Relaxed structures: Pna21 ZnSiN2(010) on Cmc21 Si2N2O(110)

1 cell of ZnSiN2(010) on 1 of Si2N2O(110), with [001] along [001]; the film is strained by −0.2% and −3.4% in the plane and +1.4% along its normal. The learned potential PET-MAD placed the film on the substrate, for up to three pairs of terminations. DFT then relaxed up to 6 Å on each side of the interface, with the rest of the substrate held and the rest of the film rigid, and the same atoms of each slab alone.

The interface (40 N, 8 O, 28 Si and 12 Zn atoms), relaxed in r2SCAN+rVV10:
88
Lattice="4.8488 0 0 0 5.2174 0 0 0 50.4" pbc="T T F"
N 0.728 2.259 7.098
Si 2.231 2.621 7.515
O 2.815 4.103 7.625
N 3.181 1.462 8.257
Si 0.028 1.683 8.498
Si 2.426 0.007 8.778
N 0.745 0.19 9.066
O 0.22 2.77 9.733
Si 4.846 4.314 10.183
N 3.168 4.71 10.242
N 0.747 4.506 11.722
Si 2.42 4.879 11.786
O 2.679 1.174 12.316
N 3.174 3.775 12.877
Si 4.848 4.005 13.193
Si 2.423 2.328 13.431
N 0.749 2.558 13.747
O 0.255 5.16 14.307
Si 4.848 1.455 14.842
N 3.174 1.84 14.908
N 0.749 1.605 16.384
Si 2.423 1.991 16.449
O 2.679 3.503 16.985
N 3.174 0.887 17.545
Si 4.848 1.118 17.861
Si 2.423 4.658 18.099
N 0.749 4.888 18.415
O 0.255 2.272 18.975
Si 4.843 3.784 19.506
N 3.164 4.137 19.561
N 0.731 3.982 21.058
Si 2.422 4.317 21.101
O 2.732 0.624 21.552
N 3.153 3.215 22.212
Si 4.838 3.41 22.504
Si 2.416 1.722 22.706
N 0.709 1.9 22.901
O 0.276 4.484 23.76
Si 4.827 0.88 24.108
N 3.135 1.152 24.162
N 0.686 1.418 25.559
Si 2.408 1.617 25.705
Zn 4.797 3.307 25.795
N 2.854 3.243 25.913
N 2.87 0.633 27.065
Zn 0 0.757 27.334
Si 2.412 4.181 27.261
N 0.695 4.093 27.454
N 3.117 3.542 28.715
Zn 2.442 1.633 28.829
Si 4.827 3.434 28.883
N 0.443 1.762 29.04
N 0.442 4.376 30.272
Si 4.834 0.829 30.442
Zn 2.434 4.244 30.463
N 3.121 0.928 30.602
N 0.699 1.503 31.857
Si 2.411 1.593 32.028
Zn 0.008 3.4 32.012
N 2.862 3.265 32.201
N 2.863 0.658 33.429
Zn 0.009 0.792 33.618
Si 2.411 4.203 33.602
N 0.698 4.112 33.772
N 3.123 3.532 35.022
Zn 2.435 1.634 35.176
Si 4.836 3.442 35.191
N 0.44 1.77 35.367
N 0.438 4.378 36.591
Si 4.837 0.832 36.766
Zn 2.434 4.243 36.782
N 3.124 0.923 36.937
N 0.699 1.503 38.185
Zn 0.008 3.397 38.325
Si 2.413 1.593 38.358
N 2.864 3.266 38.52
N 2.857 0.663 39.765
Zn 0.006 0.77 39.904
Si 2.407 4.203 39.917
N 0.69 4.092 40.083
N 3.115 3.54 41.346
Si 4.826 3.435 41.522
Zn 2.432 1.671 41.574
N 0.455 1.77 41.688
Si 4.628 0.683 42.811
N 0.446 4.361 42.896
Zn 2.35 4.456 43.002
N 3.106 0.973 43.326

The strained slab of Pna21 ZnSiN2(010) alone (24 N, 12 Si and 12 Zn atoms), relaxed in r2SCAN+rVV10:
48
Lattice="4.8488 0 0 0 5.2174 0 0 0 32" pbc="T T F"
N 0.669 1.454 7.069
Zn 4.781 3.203 7.38
N 2.871 3.274 7.497
Si 2.199 1.737 7.567
N 2.878 0.654 8.702
Zn 0.005 0.752 8.816
Si 2.403 4.205 8.866
N 0.694 4.102 9.05
N 3.117 3.552 10.31
Zn 2.433 1.655 10.488
Si 4.831 3.438 10.475
N 0.433 1.761 10.63
N 0.44 4.375 11.875
Si 4.838 0.831 12.035
Zn 2.433 4.245 12.065
N 3.125 0.924 12.213
N 0.698 1.503 13.46
Si 2.411 1.592 13.631
Zn 0.007 3.4 13.615
N 2.861 3.265 13.804
N 2.862 0.657 15.032
Zn 0.008 0.792 15.222
Si 2.411 4.202 15.205
N 0.698 4.111 15.375
N 3.122 3.531 16.625
Zn 2.434 1.634 16.779
Si 4.835 3.441 16.794
N 0.439 1.77 16.97
N 0.437 4.377 18.194
Si 4.836 0.832 18.369
Zn 2.434 4.243 18.385
N 3.124 0.923 18.54
N 0.698 1.503 19.788
Zn 0.007 3.397 19.928
Si 2.413 1.593 19.961
N 2.863 3.265 20.123
N 2.857 0.662 21.368
Zn 0.005 0.77 21.507
Si 2.407 4.202 21.52
N 0.689 4.091 21.686
N 3.115 3.539 22.949
Si 4.826 3.434 23.125
Zn 2.431 1.67 23.177
N 0.455 1.77 23.291
Si 4.628 0.682 24.415
N 0.446 4.36 24.499
Zn 2.35 4.455 24.605
N 3.105 0.972 24.929

The interface (40 N, 8 O, 28 Si and 12 Zn atoms), relaxed in r2SCAN+rVV10:
88
Lattice="4.8488 0 0 0 5.2174 0 0 0 50.4" pbc="T T F"
N 0.728 2.259 7.142
Si 2.231 2.621 7.559
O 2.815 4.103 7.669
N 3.181 1.462 8.301
Si 0.028 1.683 8.542
Si 2.426 0.007 8.822
N 0.745 0.19 9.11
O 0.22 2.77 9.777
Si 4.846 4.314 10.227
N 3.168 4.71 10.286
N 0.747 4.506 11.766
Si 2.42 4.879 11.829
O 2.679 1.174 12.36
N 3.174 3.775 12.921
Si 4.848 4.005 13.237
Si 2.423 2.328 13.474
N 0.749 2.558 13.79
O 0.255 5.16 14.351
Si 4.848 1.455 14.886
N 3.174 1.84 14.951
N 0.749 1.605 16.428
Si 2.423 1.991 16.493
O 2.679 3.503 17.028
N 3.174 0.887 17.589
Si 4.848 1.118 17.905
Si 2.423 4.658 18.143
N 0.749 4.888 18.459
O 0.255 2.272 19.019
Si 4.843 3.783 19.552
N 3.167 4.143 19.607
N 0.736 3.972 21.103
Si 2.422 4.333 21.145
O 2.685 0.657 21.573
N 3.163 3.233 22.253
Si 4.841 3.437 22.56
Si 2.42 1.744 22.754
N 0.721 1.949 23.028
O 0.305 4.532 23.788
Si 4.812 0.898 24.172
N 3.124 1.115 24.183
N 2.761 3.382 25.615
N 0.658 1.383 25.711
Si 2.433 1.763 25.684
Zn 4.695 3.464 25.746
N 3.076 0.942 27.063
Zn 2.369 4.282 27.246
Si 4.771 0.831 27.254
N 0.387 4.405 27.444
N 0.41 1.803 28.603
Zn 2.403 1.665 28.827
Si 4.782 3.467 28.832
N 3.08 3.552 29.016
N 0.656 4.133 30.248
Zn 4.821 0.818 30.388
Si 2.37 4.228 30.419
N 2.823 0.686 30.581
N 2.82 3.29 31.813
Si 2.369 1.617 31.987
Zn 4.816 3.424 32.003
N 0.657 1.527 32.158
N 3.081 0.947 33.407
Si 4.793 0.857 33.578
Zn 2.39 4.267 33.562
N 0.395 4.402 33.751
N 0.396 1.792 34.979
Zn 2.391 1.657 35.168
Si 4.793 3.464 35.152
N 3.08 3.555 35.322
N 0.656 4.135 36.572
Zn 4.817 0.816 36.726
Si 2.369 4.226 36.741
N 2.821 0.68 36.917
N 2.82 3.29 38.141
Si 2.364 1.618 38.316
Zn 4.816 3.428 38.325
N 0.648 1.53 38.478
N 3.07 0.96 39.743
Zn 2.39 4.28 39.843
Si 4.786 0.866 39.9
N 0.393 4.406 40.064
N 0.395 1.799 41.301
Si 4.811 3.464 41.482
Zn 2.378 1.698 41.556
N 3.092 3.549 41.639
Si 2.281 4.513 42.766
N 0.669 4.147 42.884
Zn 4.714 0.737 42.987
N 2.831 0.756 43.279

The strained slab of Pna21 ZnSiN2(010) alone (24 N, 12 Si and 12 Zn atoms), relaxed in r2SCAN+rVV10:
48
Lattice="4.8488 0 0 0 5.2174 0 0 0 32" pbc="T T F"
N 2.829 3.368 7.079
Zn 4.718 3.351 7.366
N 0.672 1.537 7.472
Si 2.283 1.904 7.581
N 3.095 0.939 8.716
Zn 2.386 4.299 8.809
Si 4.814 0.849 8.87
N 0.402 4.401 9.058
N 0.396 1.789 10.292
Zn 2.393 1.662 10.515
Si 4.79 3.466 10.459
N 3.076 3.561 10.62
N 0.654 4.132 11.882
Zn 4.82 0.814 12.033
Si 2.368 4.221 12.045
N 2.826 0.674 12.226
N 2.82 3.286 13.447
Si 2.37 1.614 13.621
Zn 4.816 3.42 13.638
N 0.658 1.523 13.793
N 3.081 0.943 15.041
Si 4.794 0.854 15.212
Zn 2.39 4.263 15.197
N 0.395 4.399 15.386
N 0.396 1.789 16.614
Zn 2.391 1.654 16.803
Si 4.793 3.461 16.787
N 3.081 3.552 16.956
N 0.656 4.132 18.206
Zn 4.817 0.812 18.36
Si 2.369 4.222 18.376
N 2.822 0.676 18.551
N 2.82 3.286 19.776
Si 2.365 1.615 19.95
Zn 4.817 3.424 19.96
N 0.649 1.526 20.113
N 3.07 0.957 21.377
Si 4.786 0.862 21.534
Zn 2.39 4.277 21.477
N 0.393 4.402 21.699
N 0.395 1.796 22.935
Si 4.811 3.461 23.117
Zn 2.379 1.694 23.191
N 3.093 3.546 23.274
Si 2.281 4.51 24.401
N 0.67 4.143 24.518
Zn 4.714 0.734 24.622
N 2.832 0.752 24.913
